Relaxed point defects in In2ZnGeN4 (Pmn21)

Each is one defect in a periodic cell, named by the atoms that it adds and removes. Nearby atoms may have rearranged, and its site needn't be the most stable one. Unless it was free, the lattice is the bulk crystal's, which may come from another functional.

Ge in place of one N atom (Ge9In16N31Zn8, charge +3), loosely relaxed in r2SCAN+rVV10:
64
Lattice="6.7227 5.7976 -5.4442 6.7227 -5.7976 -5.4442 -6.7227 5.7976 -5.4442" pbc="T T T"
N 6.75 4.894 -14.48
In 5.053 3.784 -13.819
In 8.422 3.879 -13.661
Ge 5.442 5.98 -12.024
N 6.737 0.984 -11.78
N 3.37 0.824 -11.577
N 3.605 6.536 -11.577
N 8.523 3.93 -11.491
N 1.776 3.98 -11.463
N 5.005 4.088 -11.51
N 1.849 9.747 -11.447
In 8.439 1.838 -10.899
In 1.693 1.908 -10.895
In 5.069 1.866 -10.883
Zn 0.01 4.916 -10.863
In 1.752 7.692 -10.915
Ge 3.302 4.781 -10.815
Zn 6.95 4.562 -10.576
N 3.369 -0.906 -9.019
N 10.085 -0.935 -9.01
N 3.335 4.825 -8.99
N 6.734 -0.724 -8.89
N -1.646 1.876 -8.882
N 0.016 5.021 -8.86
N -1.589 7.541 -8.778
N 1.603 7.607 -8.779
N 1.495 1.799 -8.691
N 5.13 1.844 -8.732
N 8.298 1.867 -8.743
N 6.704 5.026 -8.735
Ge -0.1 0.873 -8.576
Zn 10.038 0.941 -8.304
In 8.379 -1.868 -8.185
Zn 3.312 0.919 -8.17
Ge 6.732 0.994 -8.176
In -1.678 3.925 -8.219
Zn 3.326 6.682 -8.168
Ge 0.02 6.751 -8.2
In 5.06 -1.723 -8.065
In 1.629 3.887 -8.116
In 5.011 3.891 -8.105
In 8.442 3.91 -8.109
N 6.771 0.946 -6.307
N 6.732 -4.895 -6.219
N 3.334 6.493 -6.162
N 3.227 0.773 -6.144
N -1.768 4.071 -6.057
N 4.938 -1.758 -5.956
N 1.748 3.928 -5.98
N 4.912 3.897 -5.977
In 4.973 -3.878 -5.615
Zn 6.732 4.786 -5.579
In 4.993 1.806 -5.492
Zn 0.027 4.956 -5.474
Ge 3.339 -0.946 -5.419
In 1.55 1.863 -5.392
Ge 3.344 4.785 -5.437
Ge -3.35 4.888 -5.434
In -1.501 2.258 -5.078
N 3.335 -0.912 -3.568
N 1.569 1.839 -3.228
N -1.605 1.91 -3.02
Zn 3.346 0.911 -2.72
Ge 0.013 0.982 -2.626

Ge in place of one N atom (Ge9In16N31Zn8, charge +5), relaxed in r2SCAN+rVV10:
64
Lattice="6.7227 5.7976 -5.4442 6.7227 -5.7976 -5.4442 -6.7227 5.7976 -5.4442" pbc="T T T"
In 4.966 3.885 -13.766
In 8.475 3.885 -13.767
N 6.721 5.169 -13.688
Ge 6.722 5.355 -11.766
N 3.455 6.602 -11.632
N 1.882 4.027 -11.479
N 5.165 4.093 -11.464
N 8.28 4.093 -11.466
N 1.794 9.746 -11.285
In 5.01 1.811 -10.979
In 8.432 1.813 -10.979
In 1.763 1.968 -10.999
Ge 3.448 4.887 -10.895
In 1.703 7.614 -10.896
Zn 6.719 3.692 -9.948
N 3.4 -0.843 -9.01
N 10.042 -0.843 -9.009
N 3.386 4.92 -9.047
N 6.721 -0.686 -8.915
N -0.002 5.096 -8.943
N -1.621 1.933 -8.787
N 1.616 1.933 -8.786
N 5.186 1.971 -8.818
N 8.254 1.972 -8.819
N -1.593 7.642 -8.745
N 1.589 7.642 -8.745
Ge -0.003 1.163 -8.65
N 6.721 4.966 -8.49
In 5.086 -1.81 -8.172
In 8.356 -1.81 -8.172
Zn 3.382 0.98 -8.206
Ge 6.72 1.03 -8.208
Zn 10.057 0.981 -8.207
In -1.661 4.028 -8.214
In 1.658 4.028 -8.214
Zn 3.384 6.748 -8.216
Ge -0.002 6.798 -8.201
In 4.886 3.944 -7.971
In 8.555 3.944 -7.972
N 6.721 0.951 -6.347
N -0.002 6.723 -6.345
N 6.721 -4.796 -6.221
N 3.265 0.805 -6.188
N -3.367 6.538 -6.199
N 3.364 6.538 -6.199
N -1.761 3.962 -6.053
N 1.758 3.963 -6.053
N 4.838 -1.77 -6.036
N 4.926 3.949 -5.841
Zn 6.721 4.858 -5.776
In 4.957 -3.83 -5.556
Ge 3.273 -0.91 -5.451
Zn 6.721 -0.883 -5.499
In 5.016 1.817 -5.451
Zn -0.001 4.901 -5.476
In -1.681 1.941 -5.395
In 1.678 1.941 -5.395
Ge -3.319 4.844 -5.417
Ge 3.316 4.844 -5.417
N 3.334 -0.878 -3.603
N -1.557 1.878 -3.266
N 1.555 1.878 -3.266
Zn 3.336 0.95 -2.772
Ge -0.001 0.995 -2.677

Ge in place of one N atom (Ge9In16N31Zn8, charge +7), loosely relaxed in r2SCAN+rVV10:
64
Lattice="6.7227 5.7976 -5.4442 6.7227 -5.7976 -5.4442 -6.7227 5.7976 -5.4442" pbc="T T T"
N 6.689 5.034 -14.362
In 8.389 3.932 -13.603
In 5.062 3.89 -13.486
In 1.773 1.676 -11.631
N 10.067 0.716 -11.523
N 8.426 3.941 -11.472
N 3.283 6.44 -11.453
N 1.756 9.722 -11.464
N 1.607 3.826 -11.358
N 4.878 3.863 -11.369
In 5.069 1.785 -10.868
Ge 3.307 4.696 -10.868
Zn 6.674 4.799 -10.886
In 8.396 1.926 -10.818
In 1.658 7.693 -10.849
Ge 1.122 3.664 -9.504
N 3.313 -0.923 -9.066
N -0.224 2.359 -9.099
N 2.883 4.281 -8.998
N 6.564 4.941 -8.909
N 0.053 5.092 -8.871
N 10.155 -0.872 -8.827
N 6.641 -0.731 -8.785
N -1.619 7.682 -8.77
N 5.141 1.834 -8.748
N 8.264 1.858 -8.708
N 1.61 7.63 -8.698
In 8.317 -1.916 -8.447
In 4.998 -1.922 -8.224
In 8.313 3.933 -8.159
Ge -0.063 6.904 -8.235
Zn 3.672 0.724 -8.096
Ge 0.03 0.827 -8.105
Ge 6.693 1.016 -8.146
In 4.892 3.851 -8.143
In -1.639 3.96 -8.141
Zn 3.432 7.083 -8.064
Zn 9.657 0.76 -7.936
In 1.75 5.134 -7.301
N 0.097 6.608 -6.373
N -0.008 0.873 -6.313
N 6.697 1.01 -6.292
N -3.206 6.43 -6.255
N 3.334 0.708 -6.16
N 4.834 -1.91 -6.063
N -1.809 3.852 -6.032
N 4.928 3.952 -5.993
Zn 6.41 -0.796 -5.775
N 1.801 3.964 -5.579
In 5.146 -3.918 -5.511
Ge 3.28 -1.032 -5.459
In -1.745 1.803 -5.489
In 1.699 1.839 -5.452
In 4.973 1.906 -5.469
Ge -3.392 4.751 -5.483
Zn 6.72 4.798 -5.494
Zn -0.206 4.843 -5.314
Ge 3.496 4.812 -5.222
N 3.357 -1.06 -3.603
N -1.605 1.822 -3.364
N 1.558 1.74 -3.22
Zn 3.464 0.785 -2.857
Ge -0.106 0.857 -2.81
N -0.065 0.783 -0.953

Ge in place of one N atom (Ge9In16N31Zn8, charge -1), loosely relaxed in r2SCAN+rVV10:
64
Lattice="6.7227 5.7976 -5.4442 6.7227 -5.7976 -5.4442 -6.7227 5.7976 -5.4442" pbc="T T T"
N 6.615 4.955 -14.302
In 8.383 4.006 -13.609
In 4.976 3.892 -13.54
N 6.703 0.966 -11.729
N 10.091 0.774 -11.584
N 1.774 4.028 -11.606
N 3.332 6.582 -11.582
N 8.514 3.962 -11.455
N 4.89 3.925 -11.398
N 1.778 9.752 -11.422
In 1.707 1.915 -11.145
In 4.975 1.845 -10.852
In 8.414 1.891 -10.896
Ge 3.319 4.85 -10.897
Zn 6.699 4.822 -10.858
Zn 0.03 4.889 -10.908
In 1.687 7.689 -10.829
N 3.43 -1.028 -9.034
N 10.095 -0.895 -9.004
N 3.375 5.014 -9.04
N 6.699 -0.728 -8.855
N 6.706 4.979 -8.855
N -0.062 5.172 -8.896
N -1.695 1.813 -8.712
N 8.327 1.848 -8.743
Ge 1.808 1.862 -8.69
N 5.247 1.853 -8.724
N -1.637 7.672 -8.728
N 1.549 7.703 -8.683
In 8.383 -1.895 -8.311
In -1.621 3.896 -8.176
In 4.976 3.915 -8.188
Zn 3.367 6.807 -8.154
In 5.104 -1.924 -8.124
Zn 3.685 0.746 -8.066
Ge -0.161 0.887 -8.117
Zn 10.03 0.927 -8.146
Ge 6.786 0.989 -8.146
In 8.383 3.9 -8.129
In 1.643 4.225 -8.065
Ge -0.055 6.86 -8.146
N 6.737 0.956 -6.283
N -3.322 6.496 -6.251
N -0.089 0.846 -6.228
N 3.434 0.703 -6.052
N 4.968 -1.877 -5.977
N -1.764 3.946 -6.025
N 4.915 3.964 -6.032
N 1.756 4.027 -5.884
In 1.684 1.862 -5.595
Ge -3.345 4.815 -5.459
In 5.073 -3.953 -5.421
Ge 3.382 -1.022 -5.397
In -1.724 1.888 -5.426
In 5.051 1.91 -5.425
Zn -0.047 4.918 -5.428
Ge 3.374 4.853 -5.412
Zn 6.708 4.883 -5.443
N 3.363 -1.007 -3.547
N 1.567 1.805 -3.374
N -1.567 1.844 -3.293
Ge -0.01 0.93 -2.787
Zn 3.354 0.869 -2.815
N -0.016 0.886 -0.93

Ge in place of one N atom (Ge9In16N31Zn8, charge +2, atomic moments summing to 2.1 μB), loosely relaxed in r2SCAN+rVV10:
64
Lattice="6.7227 5.7976 -5.4442 6.7227 -5.7976 -5.4442 -6.7227 5.7976 -5.4442" pbc="T T T"
N 6.636 4.989 -14.314
In 4.964 3.879 -13.575
In 8.365 3.948 -13.607
N 6.703 0.948 -11.751
N 1.751 4.032 -11.553
N 3.331 6.575 -11.603
N 8.481 3.964 -11.463
In 1.709 1.928 -11.351
N 4.898 3.951 -11.436
N 1.757 9.771 -11.431
In 5.015 1.878 -10.877
In 8.396 1.892 -10.902
Zn 6.7 4.83 -10.879
Ge 3.33 4.852 -10.909
In 1.667 7.694 -10.873
N 3.368 -0.958 -9.022
N 10.085 -0.885 -9.018
N 3.368 4.959 -9.045
N 6.667 -0.714 -8.875
N 6.7 5.02 -8.881
N -0.065 5.12 -8.891
Ge 1.805 1.833 -8.762
N -1.693 1.855 -8.734
N 5.209 1.877 -8.738
N 8.305 1.87 -8.748
N -1.629 7.659 -8.748
N 1.544 7.673 -8.724
In 8.356 -1.825 -8.29
Zn 9.998 0.932 -8.162
Ge 6.766 0.999 -8.153
In -1.686 3.941 -8.163
In 5.013 3.94 -8.173
Ge -0.053 6.843 -8.164
Zn 3.343 6.796 -8.17
In 5.07 -1.915 -8.145
Ge -0.286 0.849 -8.084
In 8.368 3.929 -8.144
Zn 3.768 0.72 -8.038
In 1.655 4.306 -8.032
N 6.711 0.947 -6.297
N -0.076 0.895 -6.246
N -3.319 6.524 -6.214
N 3.336 6.56 -6.159
N 3.37 0.741 -6.097
N 4.929 -1.847 -5.999
N -1.798 3.963 -6.014
N 4.917 3.968 -6.026
N 1.748 3.986 -5.921
In 5.012 -3.923 -5.457
Zn 6.702 -0.899 -5.467
In 1.668 1.869 -5.466
Ge -3.377 4.824 -5.454
Zn 6.695 4.886 -5.461
Ge 3.34 -1.007 -5.425
In -1.755 1.911 -5.432
In 5.038 1.915 -5.443
Zn -0.072 4.923 -5.439
Ge 3.373 4.851 -5.429
N 3.334 -0.955 -3.574
N -1.613 1.849 -3.303
N 1.546 1.848 -3.281
Ge -0.055 0.948 -2.777
Zn 3.367 0.886 -2.809
N -0.054 0.903 -0.907

Ge in place of one N atom (Ge9In16N31Zn8, charge +4, atomic moments summing to 0.7 μB), loosely relaxed in r2SCAN+rVV10:
64
Lattice="6.7227 5.7976 -5.4442 6.7227 -5.7976 -5.4442 -6.7227 5.7976 -5.4442" pbc="T T T"
In 4.991 3.944 -13.743
In 8.452 3.944 -13.745
N 6.722 5.219 -13.515
N 3.463 6.598 -11.64
N 1.853 4.012 -11.495
N 5.075 3.994 -11.467
N 8.372 3.994 -11.471
Ge 6.724 5.17 -11.549
N 1.788 9.748 -11.301
In 4.959 1.797 -11.034
In 8.483 1.799 -11.034
In 1.7 1.947 -10.96
Ge 3.424 4.87 -10.913
In 1.725 7.623 -10.893
Zn 6.717 3.376 -9.755
N 3.364 4.951 -9.064
N 3.399 -0.824 -9.017
N 10.044 -0.825 -9.015
N -0.002 5.123 -8.951
N 6.721 -0.698 -8.909
N -1.619 1.957 -8.797
N 1.614 1.958 -8.795
N 5.224 1.998 -8.843
N 8.216 1.998 -8.843
N -1.591 7.686 -8.744
N 1.587 7.686 -8.745
N 6.72 4.953 -8.563
In 5.074 -1.84 -8.197
In 8.367 -1.839 -8.196
Zn 3.362 1.004 -8.213
Ge 6.72 1.003 -8.187
Zn 10.078 1.004 -8.214
Ge -0.002 1.276 -8.241
In -1.658 4.046 -8.213
In 1.655 4.047 -8.213
Ge -0.002 6.825 -8.21
Zn 3.399 6.787 -8.248
In 4.861 3.998 -7.978
In 8.58 3.998 -7.981
N 6.721 -4.817 -6.301
N 6.721 0.964 -6.332
N -0.002 6.738 -6.348
N 3.257 0.8 -6.196
N -3.424 6.533 -6.222
N 3.42 6.532 -6.222
N 4.868 -1.785 -6.051
N -1.776 3.991 -6.054
N 1.773 3.99 -6.054
N 4.933 3.951 -5.856
Zn 6.721 4.867 -5.783
In 5.019 -3.85 -5.517
Ge 3.298 -0.928 -5.47
Zn 6.721 -0.888 -5.51
In -1.584 1.925 -5.497
In 1.581 1.924 -5.497
Zn -0.001 4.911 -5.479
In 4.995 1.826 -5.448
Ge -3.33 4.849 -5.422
Ge 3.327 4.849 -5.421
N 3.356 -0.847 -3.62
N -1.554 1.876 -3.343
N 1.549 1.877 -3.342
Zn 3.318 0.989 -2.804
Ge -0.002 0.993 -2.74

Ge in place of one N atom (Ge9In16N31Zn8, charge +6, atomic moments summing to 0.6 μB), loosely relaxed in r2SCAN+rVV10:
64
Lattice="6.7227 5.7976 -5.4442 6.7227 -5.7976 -5.4442 -6.7227 5.7976 -5.4442" pbc="T T T"
N 6.696 5.015 -14.352
In 8.395 3.923 -13.605
In 5.068 3.86 -13.502
In 1.758 1.688 -11.558
N 8.44 3.937 -11.473
N 3.304 6.489 -11.512
N 1.757 9.734 -11.471
N 4.888 3.88 -11.383
N 1.655 3.852 -11.324
In 5.069 1.802 -10.87
Ge 3.331 4.759 -10.878
Zn 6.685 4.803 -10.889
In 1.658 7.698 -10.867
In 8.397 1.916 -10.848
Ge 1.246 3.508 -9.401
N 3.32 -0.924 -9.064
N -0.467 2.318 -9.098
N 3.023 4.586 -8.989
N 0.09 5.036 -8.892
N 6.602 4.956 -8.91
N 10.159 -0.883 -8.832
N 6.635 -0.739 -8.781
N -1.616 7.648 -8.786
N 5.135 1.85 -8.741
N 8.244 1.854 -8.73
N 1.602 7.638 -8.718
In 8.322 -1.904 -8.384
Ge -0.051 6.873 -8.264
In 4.99 -1.932 -8.192
In -1.649 3.948 -8.16
In 4.912 3.89 -8.151
In 8.326 3.929 -8.168
Zn 3.424 6.909 -8.182
Zn 3.64 0.746 -8.112
Ge -0.079 0.822 -8.113
Ge 6.682 1.003 -8.138
Zn 9.684 0.789 -7.99
In 1.702 5.094 -7.286
N 0.082 6.606 -6.386
N -0.016 0.868 -6.317
N 6.701 0.975 -6.285
N 3.325 0.711 -6.169
N -3.217 6.445 -6.242
N 4.852 -1.893 -6.051
N 3.32 6.478 -6.112
N -1.81 3.874 -6.04
N 4.936 3.942 -5.99
Zn 6.475 -0.831 -5.645
N 1.797 3.947 -5.567
In 5.082 -3.931 -5.51
Ge 3.293 -1.027 -5.462
In -1.728 1.832 -5.489
In 4.976 1.89 -5.487
Ge -3.388 4.759 -5.48
Zn 6.717 4.812 -5.487
In 1.689 1.827 -5.447
Zn -0.218 4.847 -5.296
Ge 3.492 4.798 -5.228
N 3.353 -1.034 -3.605
N -1.604 1.818 -3.362
N 1.562 1.759 -3.214
Zn 3.439 0.801 -2.841
Ge -0.09 0.871 -2.803
N -0.078 0.804 -0.946

Ge in place of one Zn atom (Ge9In16N32Zn7, charge +2), relaxed in r2SCAN+rVV10:
64
Lattice="6.7227 5.7976 -5.4442 6.7227 -5.7976 -5.4442 -6.7227 5.7976 -5.4442" pbc="T T T"
N 6.725 5.04 -14.306
In 5.053 3.929 -13.601
In 8.398 3.929 -13.601
N 3.361 0.762 -11.58
N 10.091 0.762 -11.58
N 3.348 6.55 -11.591
N 1.779 9.759 -11.466
N 4.88 3.932 -11.445
N 8.573 3.932 -11.445
N 1.636 4.017 -11.422
In 1.681 1.847 -10.878
In 5.04 1.857 -10.875
In 8.411 1.857 -10.874
Ge 3.347 4.849 -10.862
Zn 6.726 4.873 -10.899
In 1.725 7.715 -10.884
Zn 0.003 10.676 -10.889
N 3.366 -0.929 -9.017
N 10.086 -0.929 -9.017
N 3.34 4.868 -9.01
N 0.003 5.056 -8.989
N 6.726 -0.762 -8.863
N 6.726 5.047 -8.883
N -1.572 1.846 -8.73
N 1.578 1.845 -8.73
N 5.158 1.838 -8.7
N 8.293 1.838 -8.7
N -1.58 7.647 -8.74
N 1.586 7.647 -8.74
In 5.055 -1.893 -8.213
In 8.396 -1.893 -8.213
Zn 3.364 0.913 -8.175
Zn 10.088 0.913 -8.175
Ge 0.003 0.967 -8.16
Ge 6.726 0.955 -8.177
In 5.059 3.932 -8.18
In 8.393 3.932 -8.18
Zn -3.353 6.715 -8.161
Zn 3.359 6.714 -8.161
Ge 0.003 6.817 -8.189
In -1.679 3.899 -8.14
In 1.685 3.899 -8.14
N 6.726 -4.878 -6.302
N 0.003 0.911 -6.296
N 0.003 6.702 -6.331
N 6.726 0.826 -6.241
N 3.381 0.754 -6.147
N 5.093 -1.781 -5.978
N -1.777 3.952 -6.001
N 1.783 3.952 -6.002
N 4.95 3.962 -6.022
Zn 0.003 4.873 -5.451
In 5.048 -3.95 -5.434
Ge 3.383 -0.947 -5.418
Ge 6.726 -0.893 -5.448
In -1.685 1.862 -5.442
In 1.691 1.862 -5.443
In 5.004 1.919 -5.44
Ge -3.363 4.825 -5.441
Ge 3.369 4.825 -5.441
N 3.389 -0.929 -3.566
N -1.584 1.835 -3.279
N 1.589 1.835 -3.279
Ge 0.003 0.97 -2.722

Ge in place of one In atom (Ge9In15N32Zn8, charge +1), relaxed in r2SCAN+rVV10:
64
Lattice="6.7227 5.7976 -5.4442 6.7227 -5.7976 -5.4442 -6.7227 5.7976 -5.4442" pbc="T T T"
N 6.72 5.035 -14.337
In 5.054 3.912 -13.635
In 8.38 3.912 -13.603
N 3.338 6.488 -11.602
N 3.191 0.862 -11.512
N 4.971 3.952 -11.47
N 1.76 9.745 -11.484
N 1.815 3.728 -11.414
N 8.496 3.956 -11.447
Ge 1.689 1.874 -10.913
In 5.018 1.882 -10.901
In 8.415 1.862 -10.912
Ge 3.385 4.764 -10.883
Zn 6.732 4.918 -10.91
In 1.689 7.661 -10.898
N 3.34 -0.932 -9.027
N 10.074 -0.946 -9.037
N 1.556 1.833 -8.993
N 3.372 4.853 -9.03
N 6.733 -0.769 -8.875
N 0.004 5.029 -8.887
N 6.732 5.074 -8.855
N -1.598 1.85 -8.752
N 8.304 1.836 -8.75
N 5.152 1.841 -8.746
N -1.587 7.625 -8.739
N 1.58 7.634 -8.736
In 5.043 -1.876 -8.193
In 8.393 -1.894 -8.165
Zn 3.37 0.913 -8.221
Zn 10.075 0.9 -8.193
Ge -0.015 0.973 -8.245
Ge 6.73 0.964 -8.181
In -1.68 3.929 -8.178
In 1.674 3.895 -8.222
In 5.072 3.92 -8.175
In 8.399 3.912 -8.205
Zn 3.369 6.703 -8.192
Ge -0.001 6.759 -8.181
N 0.017 0.973 -6.374
N 6.888 -4.736 -6.25
N 6.735 0.884 -6.31
N -0.024 6.713 -6.31
N 3.358 0.762 -6.194
N 3.391 6.549 -6.161
N 1.79 3.948 -6.066
N 4.927 -1.845 -6.034
N -1.834 3.993 -6.018
N 4.97 3.967 -6.016
In 5.046 -3.907 -5.46
Ge 3.357 -0.962 -5.46
Zn 6.695 -0.952 -5.458
In -1.705 1.871 -5.476
In 1.702 1.885 -5.465
In 5.041 1.867 -5.465
Ge 3.367 4.815 -5.465
Zn 0.002 4.869 -5.464
Zn 6.742 4.897 -5.466
Ge -3.426 4.84 -5.439
N 3.362 -0.898 -3.586
N -1.554 1.838 -3.292
N 1.6 1.855 -3.326
Zn 3.345 0.942 -2.732
Ge 0.046 1.007 -2.729

In in place of one N atom (Ge8In17N31Zn8, charge +2), loosely relaxed in r2SCAN+rVV10:
64
Lattice="6.7227 5.7976 -5.4442 6.7227 -5.7976 -5.4442 -6.7227 5.7976 -5.4442" pbc="T T T"
N 6.726 5.013 -14.307
In 5.034 4.037 -13.528
In 8.413 4.029 -13.528
N 3.36 0.761 -11.57
N 10.086 0.764 -11.574
N 3.296 6.55 -11.543
N 1.797 9.789 -11.466
N 1.697 3.963 -11.448
N 4.888 4.003 -11.379
N 8.566 4 -11.379
In 5.021 1.902 -10.945
In 8.423 1.899 -10.943
Zn 0.001 10.664 -10.884
In 1.688 1.859 -10.846
Ge 3.283 4.832 -10.837
Zn 6.726 4.873 -10.846
In 1.69 7.755 -10.838
In -0.058 4.83 -9.653
N 3.368 -0.886 -8.987
N 10.079 -0.887 -9
N 3.202 4.844 -8.958
N 5.106 1.909 -8.799
N 8.336 1.911 -8.798
N 6.722 5.031 -8.835
N 6.729 -0.714 -8.727
N -1.633 1.684 -8.701
N 1.629 1.697 -8.697
N -1.645 7.796 -8.673
N 1.635 7.788 -8.677
In 4.984 -1.978 -8.305
In 8.476 -1.992 -8.317
Ge 6.721 1.167 -8.269
Ge 0.001 0.919 -8.152
In 5.007 3.965 -8.177
In 8.434 3.968 -8.174
Ge -0.006 6.969 -8.229
Zn 3.441 0.908 -8.127
Zn 9.996 0.9 -8.131
Zn -3.306 6.7 -8.131
Zn 3.302 6.701 -8.134
In -1.728 3.647 -7.911
In 1.697 3.68 -7.945
Zn 6.755 -0.818 -6.627
N 6.723 1.137 -6.39
N -0.001 6.714 -6.352
N -0.001 0.903 -6.283
N 6.724 -4.874 -6.246
N 3.428 0.753 -6.096
N 5.051 -1.819 -5.977
N 4.931 3.992 -6.025
N -1.785 3.907 -5.817
N 1.787 3.912 -5.841
In 5.035 -3.939 -5.404
Ge 3.443 -0.964 -5.389
In -1.702 1.759 -5.38
In 1.703 1.769 -5.397
In 5.033 1.959 -5.393
Ge -3.385 4.85 -5.399
Zn 0.003 4.901 -5.421
Ge 3.386 4.85 -5.412
N 3.526 -0.957 -3.507
N 1.591 1.749 -3.254
N -1.592 1.759 -3.239
Ge 0.001 0.94 -2.653

In in place of one N atom (Ge8In17N31Zn8, charge +4), loosely relaxed in r2SCAN+rVV10:
64
Lattice="6.7227 5.7976 -5.4442 6.7227 -5.7976 -5.4442 -6.7227 5.7976 -5.4442" pbc="T T T"
N 6.739 5.068 -14.341
In 8.386 3.93 -13.615
In 5.089 3.937 -13.539
In 1.745 1.708 -11.644
N 8.481 3.934 -11.474
N 3.325 6.51 -11.547
N 1.767 9.75 -11.471
N 1.744 3.866 -11.426
N 4.925 3.913 -11.404
In 5.068 1.838 -10.873
Ge 3.346 4.789 -10.898
Zn 6.715 4.843 -10.916
In 1.671 7.686 -10.906
In 8.393 1.904 -10.846
In 1.547 3.062 -9.172
N 3.345 -0.936 -9.043
N 3.171 4.688 -8.99
N 10.141 -0.892 -8.883
N 6.652 4.989 -8.916
N 6.655 -0.738 -8.802
N -1.67 1.845 -8.758
N 0.052 5.004 -8.847
N -1.632 7.697 -8.788
N 8.291 1.844 -8.713
N 5.165 1.855 -8.73
N 1.553 7.63 -8.742
In 8.362 -1.838 -8.297
Zn 3.418 6.835 -8.287
Ge -0.104 6.854 -8.258
In 5.024 -1.92 -8.154
Ge -0.15 0.949 -8.172
In -1.691 3.921 -8.17
In 8.357 3.93 -8.179
Zn 3.634 0.758 -8.119
Zn 10.021 0.946 -8.115
Ge 6.73 0.986 -8.127
In 4.986 3.912 -8.145
In 1.678 5.131 -7.355
N 0.052 6.64 -6.37
N 0 0.907 -6.335
N 6.711 0.91 -6.272
N 3.34 0.723 -6.17
N 3.266 6.44 -6.188
N -3.222 6.461 -6.231
N 4.912 -1.888 -6.011
N -1.803 3.906 -6.026
N 4.96 3.941 -5.991
N 1.796 3.93 -5.666
In 4.974 -3.957 -5.474
Ge 3.334 -1.015 -5.463
Zn 6.649 -0.924 -5.504
In -1.71 1.852 -5.516
In 5.007 1.878 -5.497
Ge -3.371 4.771 -5.462
Zn 6.732 4.845 -5.461
In 1.683 1.823 -5.435
Zn -0.191 4.85 -5.31
Ge 3.467 4.776 -5.269
N 3.344 -0.967 -3.61
N -1.612 1.843 -3.372
N 1.538 1.804 -3.204
Zn 3.441 0.843 -2.842
Ge -0.107 0.904 -2.8
N -0.123 0.847 -0.925

In in place of one N atom (Ge8In17N31Zn8, charge -2), loosely relaxed in r2SCAN+rVV10:
64
Lattice="6.7227 5.7976 -5.4442 6.7227 -5.7976 -5.4442 -6.7227 5.7976 -5.4442" pbc="T T T"
N 6.58 4.919 -14.309
In 8.383 4.058 -13.608
In 4.951 3.896 -13.506
N 6.678 0.993 -11.726
N 1.769 4.05 -11.672
N 10.098 0.788 -11.586
N 3.317 6.592 -11.577
N 8.522 3.961 -11.453
N 4.868 3.92 -11.371
N 1.777 9.745 -11.419
In 1.716 1.918 -11.237
In 8.408 1.891 -10.904
Zn 6.695 4.804 -10.85
Zn 0.047 4.888 -10.916
Ge 3.292 4.855 -10.897
In 4.927 1.837 -10.824
In 1.686 7.694 -10.797
N 3.463 -1.075 -9.05
N 10.106 -0.882 -8.998
N 3.365 5.074 -9.046
N 6.691 -0.725 -8.851
N 6.69 4.937 -8.852
N -0.09 5.25 -8.923
N 8.348 1.844 -8.755
N -1.736 1.794 -8.709
In 1.901 1.933 -8.703
N 5.309 1.851 -8.72
N -1.673 7.699 -8.73
N 1.536 7.742 -8.657
In 8.383 -1.908 -8.385
In -1.565 3.874 -8.191
In 4.918 3.895 -8.201
Zn 3.37 6.845 -8.151
In 5.131 -1.954 -8.112
Ge -0.181 0.869 -8.131
Zn 10.018 0.925 -8.131
Ge 6.826 0.986 -8.135
In 8.38 3.886 -8.123
Ge -0.086 6.913 -8.143
Zn 3.811 0.669 -8.037
In 1.603 4.333 -8.016
N 6.748 0.968 -6.275
N -3.308 6.46 -6.301
N -0.109 0.814 -6.22
N 4.984 -1.896 -5.972
N 3.467 0.673 -6.026
N -1.754 3.936 -6.04
N 4.909 3.971 -6.043
N 1.742 4.067 -5.808
In 1.69 1.862 -5.669
Ge -3.335 4.798 -5.476
In 5.102 -3.968 -5.407
Ge 3.397 -1.051 -5.379
In -1.725 1.882 -5.438
In 5.056 1.924 -5.425
Zn -0.076 4.939 -5.423
Ge 3.383 4.869 -5.402
Zn 6.703 4.877 -5.445
N 3.378 -1.055 -3.535
N 1.566 1.773 -3.411
N -1.557 1.835 -3.307
Zn 3.359 0.836 -2.857
Ge -0.014 0.898 -2.817
N -0.016 0.862 -0.96

In in place of one N atom (Ge8In17N31Zn8, charge +3, atomic moments summing to 0.7 μB), loosely relaxed in r2SCAN+rVV10:
64
Lattice="6.7227 5.7976 -5.4442 6.7227 -5.7976 -5.4442 -6.7227 5.7976 -5.4442" pbc="T T T"
N 6.734 5.117 -14.322
In 8.378 3.962 -13.618
In 5.064 4.005 -13.546
In 1.755 1.735 -11.535
N 1.726 3.898 -11.48
N 8.475 3.935 -11.475
N 3.303 6.506 -11.535
N 1.763 9.746 -11.462
N 4.896 3.915 -11.406
In 5.032 1.836 -10.88
In 8.38 1.894 -10.865
Ge 3.303 4.776 -10.893
Zn 6.696 4.825 -10.903
In 1.65 7.68 -10.889
Zn 0.002 10.659 -10.887
N 3.372 -0.967 -9.055
In 1.966 2.677 -8.953
N 3.188 4.671 -8.984
N 10.106 -0.876 -8.936
N 6.677 4.998 -8.902
N -0.042 5.131 -8.878
N 6.67 -0.742 -8.829
N -1.674 7.77 -8.787
N 8.299 1.85 -8.724
N -1.701 1.851 -8.747
N 5.205 1.86 -8.735
N 1.528 7.659 -8.729
In 8.369 -1.846 -8.268
In -1.671 3.933 -8.193
In 8.376 3.928 -8.173
Zn 3.397 6.841 -8.246
Ge -0.156 6.912 -8.243
In 5.051 -1.929 -8.146
Zn 3.685 0.725 -8.137
Zn 10.014 0.946 -8.114
Ge -0.142 1.018 -8.133
Ge 6.754 0.977 -8.131
In 5.024 3.922 -8.141
In 1.589 5.058 -7.508
N 0.025 6.663 -6.363
N -0.04 0.878 -6.285
N 6.702 0.899 -6.278
N -3.226 6.434 -6.281
N 3.338 0.723 -6.183
N 3.255 6.452 -6.207
N 4.917 -1.888 -6.008
N -1.795 3.892 -6.039
N 4.955 3.951 -5.995
N 1.791 3.918 -5.775
In 4.971 -3.961 -5.461
Ge 3.335 -1.019 -5.466
Zn 6.699 -0.95 -5.451
In -1.736 1.845 -5.489
In 5.005 1.88 -5.496
Ge -3.359 4.763 -5.479
In 1.66 1.816 -5.444
Ge 3.428 4.783 -5.323
Zn -0.173 4.851 -5.339
N 3.343 -0.956 -3.617
N -1.619 1.827 -3.346
N 1.536 1.816 -3.236
Zn 3.403 0.871 -2.862
Ge -0.083 0.916 -2.785
N -0.105 0.864 -0.914
